Relaxed surfaces of ScY3O6 (Ia-3)

Miller indices refer to the conventional cell with roughly a = 10.4 Å. A slab's termination, or an adsorbate's site, needn't be the most stable one. Unless it was free, the lattice is the bulk crystal's, which may come from another functional.

A (111) slab (72 O, 12 Sc and 36 Y atoms), relaxed in r2SCAN:
120
Lattice="14.7378 0 0 7.3689 12.7633 0 0 0 23.3771" pbc="T T F"
O 14.727 1.927 7.739
O 9.043 11.81 7.739
O 20.444 11.79 7.739
O 3.737 1.938 8.015
O 11.191 2.268 8.015
O 7.178 8.558 8.015
O 7.151 2.076 8.162
O 12.587 5.124 8.25
O 9.365 5.155 8.162
O 5.591 5.533 8.162
O 18.744 8.338 8.25
O 12.882 12.064 8.25
Sc 0 0 8.495
Y 9.2 2.937 8.486
Y 5.312 3.328 8.486
Y 7.595 6.499 8.486
Y 11.418 0.156 8.596
Y 1.795 2.797 8.596
Y 8.893 9.81 8.596
Sc 7.268 0.106 8.834
Y 13.117 3.032 8.783
Sc 11.012 6.241 8.834
Sc 3.827 6.416 8.834
Y 20.291 9.844 8.783
Y 10.805 12.651 8.783
Y 14.371 6.184 8.97
Y 16.935 9.353 8.97
Y 12.908 9.99 8.97
O 16.389 7.154 9.075
O 12.739 7.756 9.075
O 15.085 10.616 9.075
O 9.269 0.698 9.295
O 3.339 4.387 9.295
O 9.499 7.678 9.295
O 15.044 4.153 9.579
O 10.813 10.422 9.579
O 18.357 10.952 9.579
O 13.055 0.925 9.781
O 1.643 0.995 9.781
O 7.409 10.843 9.781
O 5.745 3.25 10.652
O 9.051 3.35 10.652
O 7.311 6.163 10.652
O 7.042 0.094 10.858
O 11.136 6.052 10.858
O 3.929 6.618 10.858
O 12.816 3.514 11.111
O 14.409 6.346 11.139
O 16.775 9.306 11.139
O 20.025 9.343 11.111
O 13.029 9.875 11.139
O 11.372 12.67 11.111
Y 8.963 1.187 11.463
Y 3.915 4.408 11.463
Y 16.518 7.086 11.478
Y 9.229 7.169 11.463
Y 12.615 7.679 11.478
Y 15.08 10.762 11.478
Sc 7.369 4.254 11.689
Sc 14.738 4.254 11.689
Sc 11.053 10.636 11.689
Sc 18.422 10.636 11.689
Y 2.123 0.83 11.899
Y 5.509 1.34 11.914
Y 12.958 1.423 11.899
Y 10.823 4.101 11.914
Y 5.775 7.322 11.914
Y 7.026 10.51 11.899
O 15.067 2.163 12.238
O 9.078 11.397 12.238
O 20.069 11.967 12.238
O 16.659 4.995 12.267
O 10.734 8.602 12.267
O 16.82 11.93 12.267
O 10.809 1.891 12.519
O 3.602 2.457 12.519
O 7.696 8.415 12.519
O 7.427 2.346 12.725
O 5.687 5.159 12.725
O 8.993 5.259 12.725
O 13.095 7.514 13.596
O 16.421 7.583 13.596
O 14.698 10.429 13.596
O 14.432 4.356 13.798
O 18.487 10.32 13.798
O 11.294 10.85 13.798
O 5.239 0.831 14.082
O 11.398 4.122 14.082
O 5.469 7.811 14.082
O 1.999 0.753 14.302
O 13.086 1.355 14.302
O 7.021 10.656 14.302
Y 15.105 2.325 14.407
Y 9.199 11.283 14.407
Y 19.909 11.919 14.407
Sc 10.911 2.093 14.543
Sc 3.726 2.268 14.543
Sc 7.47 8.403 14.543
Y 16.359 5.477 14.594
Y 11.302 8.621 14.594
Y 16.553 11.429 14.594
Y 12.942 5.712 14.781
Y 18.057 8.352 14.781
Y 13.213 11.462 14.781
Y 7.143 2.01 14.891
Y 9.425 5.181 14.891
Y 5.538 5.572 14.891
Sc 14.738 8.509 14.882
O 10.731 0.171 15.128
O 2.151 3.385 15.128
O 9.225 9.208 15.128
O 9.147 2.976 15.215
O 5.373 3.354 15.215
O 7.587 6.433 15.215
O 18.284 6.241 15.362
O 11.001 6.571 15.362
O 14.928 12.714 15.362
O 14.749 6.582 15.638
O 13.063 9.463 15.638
O 16.401 9.482 15.638

A (111) slab with F added as an adsorbate (1 F, 72 O, 12 Sc and 36 Y atoms, net moment 0.9 μB), relaxed in r2SCAN with the first 74 atoms held:
121
Lattice="14.7378 0 0 7.3689 12.7633 0 0 0 23.3771" pbc="T T F"
O 14.727 1.927 6.489
O 9.043 11.81 6.489
O 20.444 11.79 6.489
O 3.737 1.938 6.765
O 11.191 2.268 6.765
O 7.178 8.558 6.765
O 7.151 2.076 6.912
O 9.365 5.155 6.912
O 5.591 5.533 6.912
O 12.587 5.124 7
O 18.744 8.338 7
O 12.882 12.064 7
Sc 0 0 7.245
Y 9.2 2.937 7.236
Y 5.312 3.328 7.236
Y 7.595 6.499 7.236
Y 11.418 0.156 7.346
Y 1.795 2.797 7.346
Y 8.893 9.81 7.346
Y 13.117 3.032 7.533
Y 20.291 9.844 7.533
Y 10.805 12.651 7.533
Sc 7.268 0.106 7.584
Sc 11.012 6.241 7.584
Sc 3.827 6.416 7.584
Y 14.371 6.184 7.72
Y 16.935 9.353 7.72
Y 12.908 9.99 7.72
O 16.389 7.154 7.825
O 12.739 7.756 7.825
O 15.085 10.616 7.825
O 9.269 0.698 8.045
O 3.339 4.387 8.045
O 9.499 7.678 8.045
O 15.044 4.153 8.329
O 10.813 10.422 8.329
O 18.357 10.952 8.329
O 13.055 0.925 8.531
O 1.643 0.995 8.531
O 7.409 10.843 8.531
O 5.745 3.25 9.402
O 9.051 3.35 9.402
O 7.311 6.163 9.402
O 7.042 0.094 9.608
O 11.136 6.052 9.608
O 3.929 6.618 9.608
O 12.816 3.514 9.861
O 14.409 6.346 9.889
O 16.775 9.306 9.889
O 20.025 9.343 9.861
O 13.029 9.875 9.889
O 11.372 12.67 9.861
Y 8.963 1.187 10.213
Y 3.915 4.408 10.213
Y 16.518 7.086 10.228
Y 9.229 7.169 10.213
Y 12.615 7.679 10.228
Y 15.08 10.762 10.228
Sc 7.369 4.254 10.439
Sc 14.738 4.254 10.439
Sc 11.053 10.636 10.439
Sc 18.422 10.636 10.439
Y 2.123 0.83 10.649
Y 12.958 1.423 10.649
Y 7.026 10.51 10.649
Y 5.509 1.34 10.664
Y 10.823 4.101 10.664
Y 5.775 7.322 10.664
O 15.067 2.163 10.988
O 16.659 4.995 11.017
O 10.734 8.602 11.017
O 9.078 11.397 10.988
O 16.82 11.93 11.017
O 20.069 11.967 10.988
O 10.782 1.907 11.244
O 3.629 2.472 11.244
O 7.695 8.385 11.244
O 7.43 2.349 11.473
O 5.688 5.154 11.473
O 8.989 5.26 11.473
O 13.095 7.522 12.349
O 16.414 7.58 12.348
O 14.704 10.424 12.349
O 14.419 4.327 12.576
O 18.518 10.325 12.575
O 11.275 10.875 12.575
O 5.271 0.832 12.83
O 11.382 4.149 12.831
O 5.453 7.781 12.83
O 2.171 0.8 12.942
O 12.958 1.483 12.941
O 6.974 10.482 12.942
Y 15.103 2.176 13.224
Y 9.066 11.358 13.224
Y 20.039 11.994 13.223
Sc 10.935 2.089 13.259
Sc 3.709 2.248 13.259
Y 16.34 5.43 13.329
Sc 7.46 8.426 13.259
Y 11.27 8.662 13.329
Y 16.604 11.435 13.328
Y 12.931 5.708 13.526
Y 18.066 8.345 13.525
Y 13.215 11.474 13.526
Y 7.159 2.023 13.639
Y 9.405 5.19 13.639
Y 5.54 5.551 13.639
Sc 14.738 8.51 13.599
O 10.774 0.163 13.877
O 2.121 3.35 13.875
O 9.21 9.25 13.875
O 9.144 2.995 13.967
O 5.389 3.346 13.967
O 7.572 6.422 13.967
O 18.271 6.218 14.093
O 10.987 6.595 14.093
O 14.955 12.714 14.092
F 14.735 0 14.265
O 14.741 6.583 14.378
O 13.068 9.47 14.378
O 16.404 9.474 14.377

A (111) slab with F added as an adsorbate (1 F, 72 O, 12 Sc and 36 Y atoms, net moment 1 μB), relaxed in r2SCAN with the first 74 atoms held:
121
Lattice="14.7378 0 0 7.3689 12.7633 0 0 0 23.3771" pbc="T T F"
O 14.727 1.927 6.489
O 9.043 11.81 6.489
O 20.444 11.79 6.489
O 3.737 1.938 6.765
O 11.191 2.268 6.765
O 7.178 8.558 6.765
O 7.151 2.076 6.912
O 9.365 5.155 6.912
O 5.591 5.533 6.912
O 12.587 5.124 7
O 18.744 8.338 7
O 12.882 12.064 7
Sc 0 0 7.245
Y 9.2 2.937 7.236
Y 5.312 3.328 7.236
Y 7.595 6.499 7.236
Y 11.418 0.156 7.346
Y 1.795 2.797 7.346
Y 8.893 9.81 7.346
Y 13.117 3.032 7.533
Y 20.291 9.844 7.533
Y 10.805 12.651 7.533
Sc 7.268 0.106 7.584
Sc 11.012 6.241 7.584
Sc 3.827 6.416 7.584
Y 14.371 6.184 7.72
Y 16.935 9.353 7.72
Y 12.908 9.99 7.72
O 16.389 7.154 7.825
O 12.739 7.756 7.825
O 15.085 10.616 7.825
O 9.269 0.698 8.045
O 3.339 4.387 8.045
O 9.499 7.678 8.045
O 15.044 4.153 8.329
O 10.813 10.422 8.329
O 18.357 10.952 8.329
O 13.055 0.925 8.531
O 1.643 0.995 8.531
O 7.409 10.843 8.531
O 5.745 3.25 9.402
O 9.051 3.35 9.402
O 7.311 6.163 9.402
O 7.042 0.094 9.608
O 11.136 6.052 9.608
O 3.929 6.618 9.608
O 12.816 3.514 9.861
O 14.409 6.346 9.889
O 16.775 9.306 9.889
O 20.025 9.343 9.861
O 13.029 9.875 9.889
O 11.372 12.67 9.861
Y 8.963 1.187 10.213
Y 3.915 4.408 10.213
Y 16.518 7.086 10.228
Y 9.229 7.169 10.213
Y 12.615 7.679 10.228
Y 15.08 10.762 10.228
Sc 7.369 4.254 10.439
Sc 14.738 4.254 10.439
Sc 11.053 10.636 10.439
Sc 18.422 10.636 10.439
Y 2.123 0.83 10.649
Y 12.958 1.423 10.649
Y 7.026 10.51 10.649
Y 5.509 1.34 10.664
Y 10.823 4.101 10.664
Y 5.775 7.322 10.664
O 15.067 2.163 10.988
O 16.659 4.995 11.017
O 10.734 8.602 11.017
O 9.078 11.397 10.988
O 16.82 11.93 11.017
O 20.069 11.967 10.988
O 10.813 1.893 11.257
O 3.605 2.457 11.271
O 7.705 8.401 11.277
O 7.427 2.339 11.477
O 5.687 5.147 11.472
O 8.993 5.252 11.474
O 13.099 7.488 12.347
O 14.683 10.402 12.337
O 16.467 7.684 12.432
O 18.396 10.269 12.446
O 14.447 4.363 12.548
O 11.297 10.837 12.548
O 5.242 0.816 12.833
O 11.406 4.109 12.826
O 5.507 7.778 12.81
O 7.076 10.637 12.978
O 2.013 0.766 13.057
O 13.085 1.329 13.1
Y 15.097 2.324 13.161
Y 9.195 11.291 13.155
Y 16.556 11.455 13.247
Sc 10.953 2.055 13.28
Sc 3.723 2.261 13.293
Sc 7.475 8.425 13.305
Y 11.267 8.608 13.341
Y 19.884 11.756 13.268
Y 16.399 5.512 13.373
Y 12.925 5.66 13.535
Sc 14.624 8.42 13.542
Y 13.205 11.449 13.525
Y 7.157 1.995 13.641
Y 9.419 5.157 13.64
Y 5.569 5.544 13.64
Y 18.341 8.442 13.712
O 10.698 0.143 13.808
O 2.161 3.408 13.87
O 9.233 9.214 13.896
O 9.157 2.955 13.961
O 5.389 3.335 13.968
O 7.599 6.422 13.966
O 18.335 6.268 14.136
O 10.998 6.556 14.097
O 14.936 12.681 14.092
O 14.727 6.563 14.382
O 13.056 9.431 14.376
O 16.354 9.402 14.351
F 19.528 10.034 14.819

A (111) slab with F added as an adsorbate (1 F, 72 O, 12 Sc and 36 Y atoms, net moment 1 μB), relaxed in r2SCAN with the first 74 atoms held:
121
Lattice="14.7378 0 0 7.3689 12.7633 0 0 0 23.3771" pbc="T T F"
O 14.727 1.927 6.489
O 9.043 11.81 6.489
O 20.444 11.79 6.489
O 3.737 1.938 6.765
O 11.191 2.268 6.765
O 7.178 8.558 6.765
O 7.151 2.076 6.912
O 9.365 5.155 6.912
O 5.591 5.533 6.912
O 12.587 5.124 7
O 18.744 8.338 7
O 12.882 12.064 7
Sc 0 0 7.245
Y 9.2 2.937 7.236
Y 5.312 3.328 7.236
Y 7.595 6.499 7.236
Y 11.418 0.156 7.346
Y 1.795 2.797 7.346
Y 8.893 9.81 7.346
Y 13.117 3.032 7.533
Y 20.291 9.844 7.533
Y 10.805 12.651 7.533
Sc 7.268 0.106 7.584
Sc 11.012 6.241 7.584
Sc 3.827 6.416 7.584
Y 14.371 6.184 7.72
Y 16.935 9.353 7.72
Y 12.908 9.99 7.72
O 16.389 7.154 7.825
O 12.739 7.756 7.825
O 15.085 10.616 7.825
O 9.269 0.698 8.045
O 3.339 4.387 8.045
O 9.499 7.678 8.045
O 15.044 4.153 8.329
O 10.813 10.422 8.329
O 18.357 10.952 8.329
O 13.055 0.925 8.531
O 1.643 0.995 8.531
O 7.409 10.843 8.531
O 5.745 3.25 9.402
O 9.051 3.35 9.402
O 7.311 6.163 9.402
O 7.042 0.094 9.608
O 11.136 6.052 9.608
O 3.929 6.618 9.608
O 12.816 3.514 9.861
O 14.409 6.346 9.889
O 16.775 9.306 9.889
O 20.025 9.343 9.861
O 13.029 9.875 9.889
O 11.372 12.67 9.861
Y 8.963 1.187 10.213
Y 3.915 4.408 10.213
Y 16.518 7.086 10.228
Y 9.229 7.169 10.213
Y 12.615 7.679 10.228
Y 15.08 10.762 10.228
Sc 7.369 4.254 10.439
Sc 14.738 4.254 10.439
Sc 11.053 10.636 10.439
Sc 18.422 10.636 10.439
Y 2.123 0.83 10.649
Y 12.958 1.423 10.649
Y 7.026 10.51 10.649
Y 5.509 1.34 10.664
Y 10.823 4.101 10.664
Y 5.775 7.322 10.664
O 15.067 2.163 10.988
O 16.659 4.995 11.017
O 10.734 8.602 11.017
O 9.078 11.397 10.988
O 16.82 11.93 11.017
O 20.069 11.967 10.988
O 10.835 1.874 11.227
O 3.575 2.444 11.227
O 7.698 8.446 11.227
O 7.405 2.362 11.483
O 5.711 5.172 11.484
O 8.992 5.232 11.483
O 13.088 7.51 12.355
O 16.429 7.58 12.354
O 14.698 10.437 12.354
O 14.416 4.372 12.544
O 18.481 10.299 12.544
O 11.315 10.855 12.544
O 5.204 0.802 12.835
O 11.443 4.105 12.837
O 5.462 7.862 12.837
O 1.961 0.761 13.043
O 13.099 1.318 13.042
O 7.048 10.685 13.042
Y 15.073 2.327 13.156
Y 9.218 11.31 13.156
Y 19.924 11.89 13.156
Sc 10.979 2.036 13.257
Sc 3.645 2.237 13.258
Y 16.371 5.464 13.341
Sc 7.486 8.495 13.258
Y 11.284 8.618 13.341
Y 16.557 11.448 13.342
Y 12.92 5.709 13.544
Y 18.07 8.336 13.544
Y 13.221 11.484 13.541
Sc 14.736 8.51 13.617
Y 7.137 2.137 13.679
Y 9.314 5.114 13.679
Y 5.649 5.507 13.682
O 9.271 2.826 13.801
O 5.179 3.323 13.806
O 7.652 6.618 13.802
O 10.768 0.114 13.899
O 2.085 3.382 13.898
O 9.256 9.268 13.901
O 7.558 0.011 14.086
O 3.6 6.214 14.086
O 10.947 6.539 14.084
O 14.749 6.581 14.384
O 13.063 9.463 14.384
O 16.402 9.483 14.385
F 7.369 4.254 14.724

A (111) slab (72 O, 12 Sc and 36 Y atoms), relaxed in HSE06+D4 with the first 74 atoms held:
120
Lattice="14.7378 0 0 7.3689 12.7633 0 0 0 23.3771" pbc="T T F"
O 14.727 1.927 6.489
O 9.043 11.81 6.489
O 20.444 11.79 6.489
O 3.737 1.938 6.765
O 11.191 2.268 6.765
O 7.178 8.558 6.765
O 7.151 2.076 6.912
O 9.365 5.155 6.912
O 5.591 5.533 6.912
O 12.587 5.124 7
O 18.744 8.338 7
O 12.882 12.064 7
Sc 0 0 7.245
Y 9.2 2.937 7.236
Y 5.312 3.328 7.236
Y 7.595 6.499 7.236
Y 11.418 0.156 7.346
Y 1.795 2.797 7.346
Y 8.893 9.81 7.346
Y 13.117 3.032 7.533
Y 20.291 9.844 7.533
Y 10.805 12.651 7.533
Sc 7.268 0.106 7.584
Sc 11.012 6.241 7.584
Sc 3.827 6.416 7.584
Y 14.371 6.184 7.72
Y 16.935 9.353 7.72
Y 12.908 9.99 7.72
O 16.389 7.154 7.825
O 12.739 7.756 7.825
O 15.085 10.616 7.825
O 9.269 0.698 8.045
O 3.339 4.387 8.045
O 9.499 7.678 8.045
O 15.044 4.153 8.329
O 10.813 10.422 8.329
O 18.357 10.952 8.329
O 13.055 0.925 8.531
O 1.643 0.995 8.531
O 7.409 10.843 8.531
O 5.745 3.25 9.402
O 9.051 3.35 9.402
O 7.311 6.163 9.402
O 7.042 0.094 9.608
O 11.136 6.052 9.608
O 3.929 6.618 9.608
O 12.816 3.514 9.861
O 14.409 6.346 9.889
O 16.775 9.306 9.889
O 20.025 9.343 9.861
O 13.029 9.875 9.889
O 11.372 12.67 9.861
Y 8.963 1.187 10.213
Y 3.915 4.408 10.213
Y 16.518 7.086 10.228
Y 9.229 7.169 10.213
Y 12.615 7.679 10.228
Y 15.08 10.762 10.228
Sc 7.369 4.254 10.439
Sc 14.738 4.254 10.439
Sc 11.053 10.636 10.439
Sc 18.422 10.636 10.439
Y 2.123 0.83 10.649
Y 12.958 1.423 10.649
Y 7.026 10.51 10.649
Y 5.509 1.34 10.664
Y 10.823 4.101 10.664
Y 5.775 7.322 10.664
O 15.067 2.163 10.988
O 16.659 4.995 11.017
O 10.734 8.602 11.017
O 9.078 11.397 10.988
O 16.82 11.93 11.017
O 20.069 11.967 10.988
O 10.81 1.895 11.25
O 3.605 2.454 11.25
O 7.692 8.414 11.25
O 7.423 2.342 11.459
O 5.686 5.164 11.459
O 8.998 5.257 11.459
O 13.093 7.522 12.325
O 16.414 7.578 12.325
O 14.706 10.426 12.325
O 14.429 4.354 12.532
O 18.491 10.319 12.532
O 11.294 10.854 12.532
O 5.234 0.837 12.819
O 11.396 4.115 12.819
O 5.476 7.812 12.819
O 1.992 0.752 13.03
O 13.091 1.349 13.03
O 7.024 10.662 13.03
Y 15.106 2.326 13.135
Y 9.199 11.282 13.135
Y 19.908 11.919 13.135
Sc 10.903 2.09 13.264
Sc 3.727 2.276 13.264
Y 16.353 5.476 13.316
Sc 7.476 8.398 13.264
Y 11.303 8.626 13.316
Y 16.557 11.424 13.316
Y 12.942 5.717 13.488
Y 18.054 8.349 13.488
Y 13.218 11.46 13.488
Y 7.14 2.008 13.609
Y 9.428 5.179 13.609
Y 5.538 5.576 13.609
Sc 14.738 8.509 13.595
O 10.732 0.169 13.838
O 2.149 3.384 13.838
O 9.225 9.21 13.838
O 9.14 2.977 13.922
O 5.377 3.359 13.922
O 7.59 6.428 13.922
O 18.284 6.24 14.052
O 11 6.572 14.052
O 14.929 12.715 14.052
O 14.737 6.581 14.342
O 13.068 9.473 14.342
O 16.408 9.473 14.342

A (111) slab with F added as an adsorbate (1 F, 72 O, 12 Sc and 36 Y atoms, net moment 1 μB), relaxed in HSE06+D4 with the first 74 atoms held:
121
Lattice="14.7378 0 0 7.3689 12.7633 0 0 0 23.3771" pbc="T T F"
O 14.727 1.927 6.489
O 9.043 11.81 6.489
O 20.444 11.79 6.489
O 3.737 1.938 6.765
O 11.191 2.268 6.765
O 7.178 8.558 6.765
O 7.151 2.076 6.912
O 9.365 5.155 6.912
O 5.591 5.533 6.912
O 12.587 5.124 7
O 18.744 8.338 7
O 12.882 12.064 7
Sc 0 0 7.245
Y 9.2 2.937 7.236
Y 5.312 3.328 7.236
Y 7.595 6.499 7.236
Y 11.418 0.156 7.346
Y 1.795 2.797 7.346
Y 8.893 9.81 7.346
Y 13.117 3.032 7.533
Y 20.291 9.844 7.533
Y 10.805 12.651 7.533
Sc 7.268 0.106 7.584
Sc 11.012 6.241 7.584
Sc 3.827 6.416 7.584
Y 14.371 6.184 7.72
Y 16.935 9.353 7.72
Y 12.908 9.99 7.72
O 16.389 7.154 7.825
O 12.739 7.756 7.825
O 15.085 10.616 7.825
O 9.269 0.698 8.045
O 3.339 4.387 8.045
O 9.499 7.678 8.045
O 15.044 4.153 8.329
O 10.813 10.422 8.329
O 18.357 10.952 8.329
O 13.055 0.925 8.531
O 1.643 0.995 8.531
O 7.409 10.843 8.531
O 5.745 3.25 9.402
O 9.051 3.35 9.402
O 7.311 6.163 9.402
O 7.042 0.094 9.608
O 11.136 6.052 9.608
O 3.929 6.618 9.608
O 12.816 3.514 9.861
O 14.409 6.346 9.889
O 16.775 9.306 9.889
O 20.025 9.343 9.861
O 13.029 9.875 9.889
O 11.372 12.67 9.861
Y 8.963 1.187 10.213
Y 3.915 4.408 10.213
Y 16.518 7.086 10.228
Y 9.229 7.169 10.213
Y 12.615 7.679 10.228
Y 15.08 10.762 10.228
Sc 7.369 4.254 10.439
Sc 14.738 4.254 10.439
Sc 11.053 10.636 10.439
Sc 18.422 10.636 10.439
Y 2.123 0.83 10.649
Y 12.958 1.423 10.649
Y 7.026 10.51 10.649
Y 5.509 1.34 10.664
Y 10.823 4.101 10.664
Y 5.775 7.322 10.664
O 15.067 2.163 10.988
O 16.659 4.995 11.017
O 10.734 8.602 11.017
O 9.078 11.397 10.988
O 16.82 11.93 11.017
O 20.069 11.967 10.988
O 10.813 1.896 11.24
O 3.608 2.454 11.252
O 7.702 8.4 11.258
O 7.423 2.335 11.46
O 5.688 5.152 11.456
O 8.998 5.249 11.459
O 13.099 7.493 12.325
O 14.704 10.394 12.322
O 16.456 7.686 12.412
O 18.387 10.274 12.433
O 14.442 4.36 12.53
O 11.297 10.841 12.53
O 5.237 0.818 12.819
O 11.405 4.102 12.812
O 5.515 7.779 12.794
O 2.006 0.764 13.035
O 7.077 10.64 12.959
O 13.087 1.331 13.075
Y 15.098 2.326 13.138
Y 9.195 11.29 13.132
Y 16.564 11.473 13.217
Y 19.883 11.754 13.242
Sc 10.95 2.056 13.252
Sc 3.721 2.269 13.264
Y 16.394 5.515 13.333
Sc 7.483 8.42 13.277
Y 11.266 8.613 13.313
Y 12.922 5.661 13.491
Sc 14.617 8.407 13.489
Y 13.212 11.443 13.479
Y 7.153 1.996 13.607
Y 9.42 5.155 13.607
Y 5.572 5.544 13.607
Y 18.342 8.428 13.652
O 10.705 0.146 13.773
O 2.161 3.408 13.825
O 9.151 2.956 13.917
O 5.392 3.339 13.922
O 7.602 6.416 13.923
O 9.234 9.216 13.857
O 10.996 6.555 14.033
O 14.936 12.686 14.03
O 18.337 6.263 14.069
O 14.714 6.562 14.332
O 13.058 9.437 14.323
O 16.356 9.405 14.351
F 19.516 10.015 14.784
